Relaxed crystal structures

FeCrF6 (P21/c), relaxed in r2SCAN+U:
{"group": "P2_1/c", "cell": {"a": 7.3, "b": 5.012, "c": 5.316, "beta": 94.6}, "sites": [["Fe", "2a", 0, 0, 0], ["Cr", "2b", 0.5, 0, 0], ["F", "4e", 0.2525, 0.879, -0.0022], ["F", "4e", 0.9403, 0.8129, 0.6873], ["F", "4e", 0.5603, 0.6949, 0.8055]]}

CuCrF6 (P21/m), relaxed in r2SCAN+U:
{"group": "P2_1/m", "cell": {"a": 5.185, "b": 7.208, "c": 4.909, "beta": 90.01}, "sites": [["Cu", "2a", 0, 0, 0], ["Cr", "2d", 0.5, 0, 0.5], ["F", "2e", 0.9712, 0.25, 0.1148], ["F", "2e", 0.4704, 0.25, 0.3804], ["F", "4f", 0.8088, 0.0599, 0.6783], ["F", "4f", 0.3143, 0.0601, 0.8161]]}
